Relaxed structures from a DFT study of Cr on C's site in SiC (P63mc)

They can include metastable forms and reference structures, such as a clean host or a free molecule. Learned potentials proposed many of the starting structures, and made any amorphous part.

A periodic cell (C91CrSi92, charge +1, atomic moments summing to 2.2 μB), relaxed in r2SCAN:
184
Lattice="1.5389 7.9964 10.0772 10.7724 7.9964 0 -9.2335 10.6619 0" pbc="T T T"
Si 3.08 5.335 0.001
Si 0.004 10.662 0.001
Si 3.083 10.661 0
Si -4.617 13.327 0.001
Si 1.541 13.324 -0.001
Si 4.624 13.323 -0.001
Cr -8.156 11.282 1.448
C 1.537 2.675 1.892
C -0.004 5.337 1.886
C 3.085 5.33 1.887
C -4.616 7.999 1.886
C -1.537 8.002 1.883
C 1.548 7.997 1.884
C 4.642 7.997 1.884
C 7.756 8.024 1.864
C -6.148 10.656 1.894
C -3.077 10.666 1.886
C 0.003 10.663 1.886
C 3.082 10.657 1.886
C 6.152 10.661 1.883
C 9.171 10.736 1.889
C -4.609 13.331 1.889
C -1.527 13.343 1.886
C 1.542 13.313 1.885
C 4.632 13.301 1.885
C 7.681 13.354 1.881
C 3.112 15.899 1.892
C -3.058 16.004 1.882
C 0.056 16.027 1.867
Si -1.568 4.494 2.521
Si 1.538 4.458 2.522
Si -3.077 7.12 2.514
Si 0.006 7.117 2.511
Si 3.093 7.112 2.514
Si 6.198 7.117 2.509
Si -4.606 9.768 2.527
Si -1.533 9.776 2.515
Si 1.544 9.774 2.513
Si 4.62 9.774 2.515
Si 7.68 9.793 2.519
Si -3.064 12.446 2.521
Si 0.004 12.438 2.515
Si 3.085 12.429 2.517
Si 6.162 12.433 2.517
Si -4.601 15.114 2.517
Si -1.511 15.133 2.511
Si 1.553 15.074 2.521
Si 4.649 15.054 2.526
Si 0.138 17.846 2.453
Si -6.119 12.46 2.57
Si 10.642 9.967 2.676
Si 3.181 17.558 2.676
C 1.547 4.451 4.41
C 0.002 7.111 4.401
C 3.09 7.11 4.406
C -4.606 9.775 4.417
C -1.534 9.777 4.405
C 1.543 9.775 4.406
C 4.622 9.774 4.41
C 7.698 9.784 4.414
C -6.154 12.439 4.44
C -3.07 12.446 4.413
C 0.005 12.444 4.406
C 3.082 12.435 4.412
C 6.159 12.438 4.412
C 9.226 12.45 4.412
C -4.599 15.108 4.408
C -1.519 15.119 4.403
C 1.553 15.1 4.415
C 4.626 15.093 4.42
C 7.693 15.106 4.405
C -3.054 17.777 4.402
C 0.05 17.799 4.375
C 3.113 17.731 4.507
C 1.523 20.485 4.506
Si -0.004 5.336 5.022
Si -1.542 7.997 5.018
Si 1.543 7.997 5.016
Si 4.63 7.999 5.025
Si -3.066 10.667 5.036
Si 0.004 10.668 5.02
Si 3.081 10.66 5.031
Si 6.154 10.665 5.037
Si -4.602 13.336 5.048
Si -1.527 13.338 5.032
Si 1.544 13.323 5.037
Si 4.62 13.317 5.042
Si 7.688 13.335 5.039
Si -6.139 15.996 5.023
Si -3.059 16.001 5.03
Si 0.022 16.007 5.019
Si 6.161 15.99 5.041
Si -1.515 18.668 5.019
Si 9.206 10.691 5.086
Si 3.09 15.953 5.09
Si 1.561 18.67 5.056
Si 4.643 18.653 5.073
Si 3.088 21.349 5.071
C 1.532 7.989 6.909
C -3.072 10.665 6.923
C -0.002 10.671 6.903
C 3.074 10.656 6.925
C 6.155 10.661 6.925
C -4.607 13.33 6.931
C -1.533 13.336 6.92
C 1.54 13.325 6.925
C 4.616 13.32 6.931
C 7.69 13.328 6.927
C 10.762 13.318 6.9
C -6.143 15.986 6.905
C -3.071 15.997 6.919
C 0.008 16.004 6.913
C 6.153 15.992 6.925
C 9.22 15.988 6.897
C -4.614 18.656 6.92
C -1.529 18.661 6.914
C 1.549 18.664 6.938
C 4.628 18.66 6.946
C 3.086 21.331 6.945
C 3.081 15.976 6.957
C -0.015 21.331 6.954
Si -0.029 8.895 7.493
Si 3.075 8.878 7.534
Si 1.532 11.55 7.543
Si 0.005 14.223 7.55
Si 9.232 14.216 7.541
Si -7.697 16.848 7.496
Si -4.612 16.876 7.543
Si -1.532 16.886 7.548
Si 7.691 16.882 7.546
Si -3.072 19.547 7.546
Si 4.617 11.545 7.552
Si -1.536 11.558 7.551
Si 7.684 11.556 7.57
Si -3.07 14.221 7.555
Si 3.078 14.204 7.57
Si 6.153 14.216 7.558
Si 1.543 16.882 7.563
Si 4.62 16.878 7.568
Si 0.002 19.547 7.564
Si 3.087 19.55 7.569
Si 6.166 19.549 7.564
Si 1.535 22.211 7.56
Si 4.628 22.213 7.563
C 3.077 8.881 9.437
C -1.538 11.555 9.448
C 1.525 11.557 9.443
C 4.62 11.551 9.45
C -3.075 14.217 9.448
C 0.001 14.223 9.447
C 9.234 14.215 9.439
C -4.615 16.865 9.442
C -1.537 16.883 9.446
C 7.683 16.884 9.441
C 10.706 16.9 9.37
C -3.071 19.549 9.447
C 3.062 24.807 9.372
C 3.078 14.21 9.459
C 6.155 14.215 9.452
C 1.542 16.883 9.454
C 4.619 16.88 9.457
C 0.001 19.545 9.456
C 3.083 19.546 9.457
C 6.16 19.547 9.453
C -1.546 22.215 9.46
C 1.533 22.199 9.45
C 4.622 22.209 9.455
Si 12.175 15.913 9.838
Si 3.065 10.707 10.038
Si -4.579 18.624 10.038
Si -0.006 10.663 10.069
Si -1.538 13.334 10.071
Si 1.534 13.336 10.075
Si 7.696 13.331 10.073
Si -3.069 15.986 10.074
Si 0.003 15.998 10.073
Si 3.081 15.993 10.075
Si 6.156 15.993 10.074
Si 9.213 15.997 10.052
Si -1.531 18.656 10.075
Si 7.695 18.659 10.072
Si -0.004 21.321 10.076
Si 1.533 23.967 10.055
Si 4.618 23.982 10.073

A periodic cell (C91CrSi92, charge +3, atomic moments summing to 0.8 μB), relaxed in r2SCAN:
184
Lattice="1.5389 7.9964 10.0772 10.7724 7.9964 0 -9.2335 10.6619 0" pbc="T T T"
Si -0.008 5.351 -0.001
Si 3.084 5.351 0
Si -1.538 7.997 0.001
Si 1.537 7.997 0.003
Si -3.057 10.654 0.001
Si 0.003 10.658 0.003
Si 3.077 10.66 0.003
Si 1.542 13.322 0.001
Si 4.619 13.321 0.001
Cr -7.948 11.403 1.318
C 1.571 2.662 1.875
C -0.002 5.325 1.889
C 3.082 5.319 1.888
C -4.624 8 1.888
C -1.54 7.995 1.889
C 1.543 7.994 1.891
C 4.625 7.995 1.888
C 7.719 8.016 1.87
C -6.143 10.693 1.877
C -3.086 10.671 1.889
C -0.004 10.66 1.889
C 3.076 10.656 1.89
C 6.15 10.658 1.887
C 9.201 10.692 1.887
C -4.586 13.346 1.885
C -1.523 13.334 1.886
C 1.542 13.32 1.889
C 4.618 13.313 1.889
C 7.683 13.336 1.885
C 3.089 15.949 1.89
C -3.063 16.003 1.883
C 0.031 16.003 1.871
Si -1.559 4.474 2.526
Si 1.534 4.476 2.544
Si -3.077 7.11 2.52
Si 0.002 7.114 2.518
Si 3.08 7.11 2.521
Si 6.154 7.108 2.524
Si -4.59 9.753 2.548
Si -1.537 9.768 2.521
Si 1.537 9.772 2.519
Si 4.611 9.773 2.522
Si 7.675 9.791 2.529
Si -3.054 12.446 2.529
Si 0.007 12.433 2.523
Si 3.079 12.428 2.524
Si 6.154 12.434 2.521
Si -4.598 15.122 2.526
Si -1.539 15.103 2.525
Si 1.548 15.076 2.533
Si 4.635 15.071 2.53
Si 10.67 9.893 2.644
Si -6.06 12.495 2.59
Si 3.13 17.621 2.645
Si -0.093 17.716 2.551
C 1.54 4.446 4.419
C -0.003 7.107 4.409
C 3.082 7.108 4.413
C -4.613 9.775 4.423
C -1.541 9.772 4.411
C 1.536 9.771 4.414
C 4.615 9.772 4.416
C 7.694 9.778 4.416
C -6.15 12.444 4.437
C -3.073 12.443 4.417
C 0.002 12.438 4.413
C 3.078 12.434 4.419
C 6.154 12.434 4.413
C 9.226 12.443 4.414
C -4.61 15.106 4.414
C -1.528 15.11 4.411
C 1.547 15.1 4.42
C 4.62 15.097 4.419
C 7.689 15.105 4.409
C -3.069 17.774 4.413
C 0.019 17.78 4.399
C 3.092 17.747 4.472
C 1.526 20.46 4.47
Si -0.011 5.334 5.033
Si -1.547 7.994 5.027
Si 1.536 7.995 5.021
Si 4.619 7.999 5.03
Si -3.069 10.666 5.044
Si -0.003 10.662 5.028
Si 3.074 10.657 5.03
Si 6.15 10.664 5.035
Si -1.531 13.328 5.04
Si 1.54 13.319 5.04
Si 4.618 13.32 5.038
Si 7.685 13.331 5.037
Si -6.146 15.996 5.033
Si -3.069 15.994 5.036
Si 0.013 15.981 5.043
Si 6.156 15.986 5.045
Si -1.541 18.672 5.039
Si 9.207 10.684 5.071
Si -4.598 13.336 5.057
Si 3.086 15.96 5.076
Si 1.548 18.663 5.057
Si 4.637 18.657 5.068
Si 3.086 21.341 5.066
C 1.528 7.991 6.92
C -3.079 10.662 6.928
C -0.004 10.668 6.916
C 3.075 10.662 6.934
C 6.158 10.663 6.923
C -4.614 13.327 6.935
C -1.538 13.33 6.925
C 1.54 13.329 6.926
C 4.617 13.327 6.925
C 7.689 13.327 6.924
C 10.761 13.321 6.914
C -6.151 15.988 6.918
C -3.073 15.991 6.92
C 0.004 15.997 6.924
C 3.079 15.984 6.946
C 6.152 15.991 6.928
C 9.22 15.988 6.911
C -4.614 18.656 6.932
C -1.53 18.654 6.92
C 1.54 18.657 6.93
C 4.617 18.658 6.94
C -0.007 21.327 6.942
C 3.08 21.324 6.938
Si -0.028 8.892 7.507
Si 3.071 8.88 7.508
Si 1.528 11.558 7.539
Si 4.626 11.556 7.539
Si 9.224 14.214 7.545
Si -7.702 16.857 7.508
Si -4.611 16.869 7.538
Si -3.064 19.552 7.536
Si -1.543 11.554 7.554
Si 7.691 11.556 7.562
Si -3.074 14.214 7.559
Si 0 14.216 7.556
Si 3.079 14.209 7.567
Si 6.155 14.216 7.558
Si -1.537 16.878 7.556
Si 1.541 16.879 7.568
Si 4.619 16.878 7.569
Si 7.687 16.882 7.553
Si 0.002 19.549 7.563
Si 3.079 19.546 7.569
Si 6.16 19.546 7.566
Si 1.536 22.211 7.559
Si 4.621 22.21 7.562
C 1.524 11.564 9.44
C 4.642 11.566 9.438
C 9.231 14.215 9.445
C -4.611 16.861 9.438
C 7.682 16.882 9.45
C 10.718 16.894 9.404
C -3.048 19.559 9.434
C 3.061 24.824 9.405
C 3.086 8.888 9.453
C -1.538 11.551 9.451
C -3.077 14.211 9.451
C -0.003 14.219 9.451
C 3.077 14.212 9.46
C 6.157 14.219 9.454
C -1.539 16.88 9.452
C 1.538 16.879 9.457
C 4.613 16.88 9.459
C 0.004 19.544 9.455
C 3.078 19.545 9.457
C 6.155 19.544 9.456
C -1.537 22.213 9.455
C 1.538 22.202 9.452
C 4.62 22.213 9.455
Si 12.171 15.912 9.878
Si 3.086 10.788 10.013
Si -4.502 18.602 10.012
Si -0.01 10.669 10.069
Si -1.54 13.329 10.075
Si 7.692 13.328 10.07
Si -3.063 15.976 10.076
Si 6.149 15.995 10.076
Si 9.203 15.989 10.051
Si 7.692 18.659 10.075
Si -3.062 21.332 10.074
Si 0.002 21.319 10.075
Si 1.52 23.966 10.053
Si 4.619 23.978 10.072

A periodic cell (C91CrSi92, charge +4), relaxed in r2SCAN:
184
Lattice="1.5389 7.9964 10.0772 10.7724 7.9964 0 -9.2335 10.6619 0" pbc="T T T"
Si -3.087 5.361 0
Si -1.54 7.999 0.003
Si 1.533 7.999 0.002
Si -3.074 10.659 0
Si -0.003 10.659 0.004
Si 3.066 10.663 -0.001
Si -4.619 13.325 0.001
Si -1.542 13.321 0.002
Si 1.536 13.323 0.001
Cr 9.407 8.786 1.325
C 1.577 2.692 1.888
C 0.011 5.328 1.886
C 3.091 5.341 1.885
C -4.621 7.992 1.889
C -1.54 7.993 1.893
C 1.544 7.996 1.89
C 4.632 8.004 1.885
C 7.706 8.019 1.869
C 9.22 10.643 1.869
C -6.168 10.678 1.876
C -3.083 10.662 1.889
C -0.007 10.656 1.892
C 3.067 10.66 1.887
C 6.117 10.687 1.878
C -4.609 13.328 1.889
C -1.54 13.312 1.89
C 1.537 13.319 1.89
C 4.603 13.332 1.883
C 7.696 13.313 1.889
C -0.006 15.946 1.888
C -3.068 15.988 1.882
C 3.053 15.997 1.876
Si -1.523 4.496 2.545
Si 1.562 4.473 2.53
Si -3.073 7.112 2.526
Si 0.002 7.118 2.522
Si 3.079 7.11 2.522
Si 6.119 7.068 2.545
Si -4.595 9.761 2.528
Si -1.542 9.77 2.525
Si 1.53 9.773 2.523
Si 4.587 9.777 2.529
Si -3.076 12.434 2.525
Si -0.002 12.426 2.526
Si 3.071 12.432 2.525
Si -6.129 12.455 2.537
Si 6.138 12.465 2.531
Si -4.617 15.102 2.523
Si -1.555 15.066 2.533
Si 1.535 15.071 2.538
Si 4.63 15.092 2.528
Si 7.569 9.848 2.603
Si 10.889 9.887 2.636
Si -0.041 17.612 2.635
Si 3.251 17.669 2.589
C 1.547 4.447 4.417
C 0.001 7.106 4.415
C 3.084 7.109 4.412
C -4.624 9.774 4.413
C -1.543 9.77 4.421
C 1.535 9.771 4.418
C 4.615 9.775 4.416
C 7.685 9.78 4.438
C -6.153 12.445 4.42
C -3.079 12.436 4.415
C -0.001 12.432 4.423
C 3.075 12.437 4.416
C 6.15 12.441 4.417
C 9.234 12.437 4.416
C -4.612 15.104 4.412
C -1.538 15.097 4.419
C 1.535 15.099 4.422
C 4.609 15.107 4.412
C 7.694 15.104 4.419
C -3.072 17.771 4.415
C 3.07 17.775 4.409
C -0.005 17.751 4.46
C 1.552 20.452 4.46
Si 0.01 5.333 5.038
Si -1.537 7.996 5.032
Si 1.544 7.995 5.021
Si 4.614 8.001 5.037
Si -3.081 10.664 5.033
Si -0.003 10.656 5.032
Si 3.073 10.663 5.032
Si -4.606 13.331 5.043
Si -1.541 13.318 5.039
Si 1.537 13.318 5.041
Si 4.608 13.329 5.04
Si 7.684 13.33 5.04
Si -6.143 15.996 5.036
Si -3.075 15.982 5.043
Si 6.151 15.992 5.037
Si 6.132 10.676 5.061
Si 9.228 10.677 5.066
Si -0.004 15.959 5.073
Si 3.07 15.973 5.052
Si -1.552 18.656 5.065
Si 1.538 18.66 5.058
Si 4.631 18.676 5.051
Si 3.105 21.345 5.073
C 1.552 7.99 6.922
C -3.085 10.663 6.922
C 0.001 10.662 6.946
C 3.08 10.666 6.923
C 6.153 10.663 6.936
C -4.615 13.327 6.927
C -1.539 13.329 6.926
C 1.538 13.33 6.927
C 4.614 13.329 6.925
C 7.691 13.325 6.923
C 10.771 13.324 6.924
C -6.144 15.988 6.92
C -3.073 15.99 6.925
C -0.001 15.987 6.943
C 3.074 15.997 6.928
C 6.149 15.991 6.92
C 9.234 15.992 6.944
C -4.604 18.653 6.92
C -1.536 18.657 6.934
C 1.539 18.656 6.929
C 4.609 18.657 6.928
C -0.002 21.323 6.936
C 3.081 21.328 6.943
Si 0.017 8.876 7.498
Si 3.101 8.89 7.519
Si -1.556 11.559 7.533
Si 1.551 11.562 7.538
Si 9.227 14.201 7.536
Si -7.684 16.861 7.519
Si 7.675 16.888 7.531
Si 4.618 11.557 7.559
Si 7.69 11.551 7.562
Si -3.079 14.215 7.558
Si -0.002 14.211 7.565
Si 3.079 14.217 7.558
Si 6.15 14.216 7.553
Si -4.608 16.877 7.551
Si -1.541 16.877 7.569
Si 1.537 16.879 7.57
Si 4.614 16.881 7.559
Si -3.074 19.548 7.561
Si 0.001 19.545 7.568
Si 3.077 19.548 7.566
Si 6.148 19.551 7.554
Si 1.539 22.21 7.563
Si 4.624 22.21 7.561
C 3.114 8.895 9.423
C -1.577 11.578 9.436
C 1.551 11.567 9.443
C 6.154 14.217 9.449
C 9.224 14.199 9.441
C 7.652 16.901 9.434
C 6.143 19.549 9.449
C 3.086 24.842 9.423
C 4.614 11.552 9.454
C -3.084 14.22 9.454
C -0.001 14.215 9.458
C 3.081 14.22 9.452
C -4.614 16.88 9.451
C -1.539 16.881 9.459
C 1.535 16.88 9.459
C 4.607 16.883 9.454
C 10.75 16.896 9.475
C -3.072 19.547 9.454
C 0 19.545 9.456
C 3.071 19.547 9.456
C -1.543 22.207 9.454
C 1.535 22.214 9.455
C 4.615 22.209 9.454
Si -7.575 18.59 9.925
Si -0.022 10.803 9.974
Si 9.102 15.944 9.972
Si 3.089 10.671 10.072
Si 4.616 13.33 10.074
Si 7.674 13.309 10.071
Si 1.546 13.354 10.074
Si -3.072 15.992 10.074
Si 6.125 15.987 10.074
Si -4.59 18.65 10.057
Si 7.665 18.675 10.067
Si 6.151 21.324 10.072
Si 1.535 23.976 10.072
Si 4.636 23.972 10.057

A periodic cell (C47CrSi48, charge +4), relaxed in HSE06:
96
Lattice="0 0 10.0772 9.2335 5.3309 0 0 10.6619 0" pbc="T T T"
Cr 7.878 6.106 1.319
C 1.592 2.671 1.888
C 0.03 5.306 1.888
C 3.118 5.322 1.885
C 6.198 5.336 1.874
C 7.704 7.947 1.872
C 1.528 7.982 1.874
C 4.598 8 1.88
C 6.177 10.618 1.887
C 3.081 10.663 1.876
C 4.65 13.304 1.887
C 7.71 13.268 1.889
Si 1.577 4.444 2.538
Si 0.013 7.067 2.541
Si 3.089 7.08 2.537
Si 4.641 9.765 2.537
Si 3.111 12.435 2.542
Si 6.166 12.393 2.539
Si 0.13 1.875 2.638
Si 4.615 4.39 2.552
Si 6.051 7.159 2.61
Si 1.731 9.654 2.592
Si 7.733 9.792 2.553
Si 7.671 14.932 2.636
C 1.562 4.427 4.419
C 4.642 4.427 4.424
C 0.014 7.083 4.42
C 3.092 7.091 4.415
C 6.162 7.096 4.447
C 7.713 9.746 4.424
C 1.553 9.758 4.41
C 4.631 9.757 4.415
C 3.099 12.427 4.42
C 6.174 12.414 4.419
C 0.033 1.771 4.461
C 7.709 15.067 4.459
Si 3.094 5.316 5.048
Si 1.55 7.955 5.048
Si 0.021 10.642 5.045
Si 6.17 10.644 5.048
Si 3.113 10.661 5.048
Si 1.587 2.668 5.071
Si 0.026 5.309 5.051
Si 6.164 5.311 5.065
Si 4.611 7.993 5.061
Si 7.71 7.988 5.065
Si 4.642 13.304 5.05
Si 7.71 13.273 5.069
C 1.566 2.655 6.942
C 0.019 5.314 6.929
C 3.098 5.311 6.927
C 1.562 7.975 6.921
C 4.628 7.983 6.932
C 0.033 10.636 6.929
C 3.101 10.642 6.922
C 6.176 10.643 6.927
C 4.635 13.308 6.929
C 7.712 13.299 6.94
C 6.178 5.314 6.956
C 7.715 7.975 6.956
Si 0.034 3.55 7.545
Si 4.619 6.211 7.54
Si 7.732 6.191 7.513
Si 0.024 8.842 7.527
Si 6.158 8.878 7.54
Si 1.582 11.541 7.528
Si 6.171 14.179 7.545
Si 3.106 3.541 7.562
Si 1.56 6.197 7.552
Si 3.092 8.87 7.551
Si 4.641 11.533 7.553
Si 7.714 11.523 7.562
C 0.03 3.557 9.447
C 4.593 6.221 9.439
C 0.025 8.834 9.431
C 3.089 8.872 9.449
C 6.137 8.895 9.439
C 1.59 11.544 9.432
C 6.162 14.179 9.446
C 3.093 3.538 9.459
C 1.555 6.202 9.451
C 7.696 6.213 9.488
C 4.635 11.535 9.452
C 7.71 11.536 9.459
Si 0.133 10.576 9.92
Si 6.04 5.262 9.972
Si 7.691 8.121 9.974
Si 1.561 2.656 10.072
Si 0.019 5.337 10.074
Si 3.072 5.307 10.073
Si 1.57 7.964 10.055
Si 4.613 7.991 10.065
Si 3.115 10.639 10.056
Si 6.168 10.668 10.074
Si 4.615 13.297 10.074
Si 7.707 13.303 10.072

A periodic cell (C47CrSi48, charge +3, net moment 1 μB), relaxed in HSE06:
96
Lattice="0 0 10.0772 9.2335 5.3309 0 0 10.6619 0" pbc="T T T"
Si 4.625 7.981 -0.001
Si 6.167 10.653 -0.001
Si 9.224 10.676 -0.001
Cr 1.279 11.394 1.318
C 1.563 2.651 1.88
C 4.647 2.683 1.882
C 3.079 5.312 1.887
C 6.179 5.353 1.869
C 1.544 7.95 1.89
C 4.601 7.994 1.89
C 7.658 8.024 1.889
C 9.224 10.648 1.889
C 3.077 10.688 1.882
C 6.14 10.672 1.888
C 7.724 13.336 1.87
Si 4.623 4.447 2.528
Si 7.602 4.389 2.549
Si 1.53 4.462 2.548
Si 0.004 7.084 2.533
Si 3.088 7.078 2.533
Si 6.137 7.123 2.532
Si 4.63 9.756 2.549
Si 7.674 9.796 2.533
Si 6.162 12.442 2.529
Si 3.17 1.833 2.592
Si 9.128 7.23 2.644
Si 1.593 9.617 2.651
C 3.081 1.779 4.442
C 1.537 4.439 4.424
C 4.619 4.441 4.409
C 7.706 4.449 4.395
C 0.002 7.101 4.416
C 3.078 7.099 4.417
C 6.151 7.113 4.415
C 4.613 9.773 4.425
C 7.687 9.778 4.417
C 6.155 12.441 4.41
C 9.216 7.127 4.469
C 1.547 9.747 4.473
Si 0 0 5.044
Si 3.082 5.328 5.045
Si 6.143 5.342 5.032
Si 4.611 7.991 5.047
Si 6.155 10.666 5.045
Si 9.226 10.658 5.047
Si 7.698 13.311 5.032
Si 1.543 2.678 5.063
Si 4.632 2.674 5.054
Si 1.543 7.957 5.069
Si 7.664 8.019 5.067
Si 3.091 10.659 5.064
C 1.533 2.663 6.949
C 4.617 2.666 6.929
C 3.073 5.326 6.927
C 6.145 5.324 6.909
C 9.217 5.322 6.927
C 1.539 7.978 6.938
C 4.613 7.992 6.928
C 7.68 8.005 6.936
C 6.15 10.66 6.927
C 9.228 10.661 6.928
C 7.683 13.321 6.91
C 3.073 10.658 6.951
Si 1.526 0.882 7.521
Si 3.087 3.559 7.545
Si 6.154 3.553 7.545
Si 7.662 6.227 7.514
Si 3.078 8.866 7.548
Si 9.218 8.893 7.548
Si 4.626 11.556 7.545
Si 9.224 14.184 7.515
Si 1.535 6.205 7.564
Si 4.609 6.216 7.55
Si 6.142 8.888 7.563
Si 7.688 11.544 7.551
C 3.099 3.569 9.442
C 6.154 3.553 9.444
C 4.606 6.217 9.45
C 7.635 6.23 9.408
C 3.082 8.862 9.445
C 9.217 8.899 9.445
C 7.688 11.543 9.45
C 4.641 11.561 9.442
C 9.213 14.162 9.41
C 1.535 0.887 9.464
C 1.535 6.216 9.459
C 6.152 8.883 9.459
Si 9.087 5.25 9.867
Si 1.544 2.789 10.016
Si 3.187 10.604 10.012
Si 4.625 2.67 10.069
Si 3.076 5.346 10.076
Si 6.125 5.324 10.053
Si 1.537 7.987 10.071
Si 7.685 7.999 10.07
Si 7.673 13.305 10.053

A periodic cell (C47CrSi48, charge +2, net moment 2 μB), relaxed in HSE06:
96
Lattice="0 0 10.0772 9.2335 5.3309 0 0 10.6619 0" pbc="T T T"
Si 0.025 5.324 0.004
Si 3.089 5.311 0.004
Si 6.174 10.65 0.006
Si 4.63 13.3 0.003
Si 7.714 13.303 0
Cr 8.047 6.023 1.365
C 1.603 2.702 1.893
C 0.016 5.306 1.893
C 3.105 5.344 1.89
C 6.165 5.323 1.893
C 1.512 8.004 1.869
C 4.605 7.996 1.887
C 7.701 7.976 1.904
C 6.155 10.613 1.893
C 3.054 10.668 1.873
C 7.69 13.247 1.895
C 4.641 13.316 1.892
Si 4.625 4.424 2.539
Si 1.575 4.465 2.532
Si 0.005 7.071 2.529
Si 3.073 7.112 2.522
Si 1.541 9.764 2.504
Si 4.607 9.764 2.524
Si 7.712 9.765 2.548
Si 3.105 12.441 2.531
Si 6.149 12.385 2.532
Si 6.097 7.13 2.58
Si 0.133 1.923 2.678
Si 7.625 14.919 2.666
C 1.558 4.438 4.42
C 4.628 4.428 4.421
C 0.009 7.088 4.417
C 3.09 7.1 4.407
C 6.168 7.092 4.44
C 1.527 9.773 4.38
C 4.622 9.755 4.409
C 7.705 9.757 4.429
C 3.093 12.428 4.418
C 6.163 12.412 4.42
C 0.036 1.795 4.501
C 7.69 15.056 4.494
Si 0.017 5.315 5.048
Si 3.094 5.324 5.044
Si 1.549 7.979 5.02
Si 0.009 10.649 5.044
Si 6.161 10.64 5.047
Si 3.091 10.651 5.022
Si 4.633 13.309 5.047
Si 1.587 2.68 5.077
Si 6.153 5.31 5.069
Si 4.619 7.987 5.051
Si 7.704 7.995 5.073
Si 7.7 13.271 5.074
C 1.574 2.665 6.944
C 0.019 5.312 6.931
C 3.1 5.317 6.929
C 1.567 7.974 6.901
C 4.633 7.979 6.93
C 0.032 10.635 6.924
C 3.105 10.638 6.903
C 6.173 10.637 6.931
C 4.637 13.308 6.931
C 7.706 13.287 6.942
C 6.175 5.311 6.951
C 7.713 7.974 6.957
Si 7.725 6.189 7.539
Si 0.027 8.834 7.51
Si 3.095 8.868 7.545
Si 1.589 11.543 7.51
Si 0.03 3.543 7.556
Si 3.111 3.546 7.569
Si 1.561 6.199 7.551
Si 4.63 6.207 7.554
Si 6.166 8.868 7.557
Si 4.64 11.531 7.553
Si 7.712 11.517 7.57
Si 6.174 14.184 7.557
C 1.565 6.192 9.448
C 4.62 6.213 9.449
C 7.73 6.18 9.45
C 0.041 8.798 9.395
C 3.099 8.867 9.445
C 1.63 11.552 9.394
C 0.031 3.547 9.452
C 3.103 3.539 9.464
C 6.163 8.873 9.453
C 4.649 11.531 9.451
C 7.715 11.527 9.465
C 6.172 14.183 9.453
Si 0.165 10.561 9.835
Si 6.095 5.274 10.034
Si 7.712 8.063 10.037
Si 1.565 2.652 10.076
Si 1.573 7.955 10.055
Si 4.627 7.982 10.076
Si 3.124 10.642 10.058

A periodic cell (C47CrSi48, charge +1, net moment 3 μB), relaxed in HSE06:
96
Lattice="0 0 10.0772 9.2335 5.3309 0 0 10.6619 0" pbc="T T T"
Si 3.07 5.325 0.005
Si 1.527 7.982 0.001
Si 4.608 7.982 0.005
Si 7.677 7.993 0.001
Si 6.146 10.657 0.005
Si 9.217 10.661 0.005
Cr 1.072 11.278 1.456
C 1.53 2.666 1.902
C 4.627 2.671 1.885
C 3.102 5.301 1.89
C 6.211 5.354 1.868
C 1.564 7.898 1.896
C 4.601 7.996 1.893
C 7.622 8.067 1.895
C 9.226 10.648 1.893
C 3.074 10.653 1.902
C 6.141 10.697 1.891
C 7.741 13.364 1.869
Si 7.837 4.524 2.442
Si 1.542 4.444 2.531
Si 4.659 4.438 2.516
Si 0.004 7.082 2.522
Si 3.1 7.056 2.528
Si 6.136 7.124 2.522
Si 4.62 9.776 2.531
Si 7.661 9.818 2.528
Si 6.172 12.476 2.516
Si 3.113 1.797 2.574
Si 9.093 7.296 2.68
Si 1.632 9.556 2.682
C 3.074 1.774 4.445
C 1.545 4.445 4.421
C 4.629 4.439 4.404
C 7.737 4.467 4.36
C 0.007 7.102 4.414
C 3.087 7.095 4.419
C 6.154 7.116 4.414
C 4.622 9.777 4.421
C 7.688 9.787 4.419
C 6.16 12.451 4.404
C 9.212 7.154 4.511
C 1.569 9.731 4.511
Si 0.013 0.007 5.044
Si 4.627 2.671 5.044
Si -0.001 5.33 5.044
Si 3.091 5.324 5.042
Si 6.17 5.333 5.005
Si 4.616 7.996 5.044
Si 6.156 10.676 5.042
Si 7.704 13.339 5.005
Si 1.543 2.684 5.074
Si 1.551 7.952 5.08
Si 7.662 8.028 5.079
Si 3.097 10.655 5.074
C 4.612 2.662 6.928
C 3.074 5.318 6.929
C 6.145 5.32 6.891
C 9.221 5.323 6.93
C 1.541 7.965 6.943
C 4.609 7.992 6.931
C 7.669 8.013 6.942
C 6.144 10.664 6.929
C 9.226 10.656 6.931
C 7.681 13.323 6.891
C 1.533 2.663 6.955
C 3.074 10.657 6.955
Si 6.153 3.551 7.542
Si 4.61 6.211 7.548
Si 7.657 6.228 7.509
Si 7.685 11.548 7.548
Si 9.223 14.179 7.509
Si 3.08 3.549 7.563
Si 1.535 6.197 7.572
Si 3.071 8.87 7.561
Si 6.135 8.891 7.572
Si 9.218 8.885 7.561
Si 1.528 11.543 7.557
Si 4.615 11.553 7.564
C 6.147 3.549 9.443
C 4.597 6.212 9.446
C 7.616 6.234 9.382
C 7.678 11.536 9.447
C 9.207 14.14 9.383
C 1.52 0.877 9.457
C 3.074 3.549 9.457
C 1.529 6.203 9.464
C 3.067 8.863 9.455
C 6.137 8.884 9.464
C 9.21 8.886 9.455
C 4.611 11.549 9.457
Si 9.079 5.242 9.854
Si 1.518 2.705 10.048
Si 3.103 10.624 10.048
Si 4.611 2.662 10.075
Si 6.125 5.328 10.059
Si 7.677 13.302 10.059
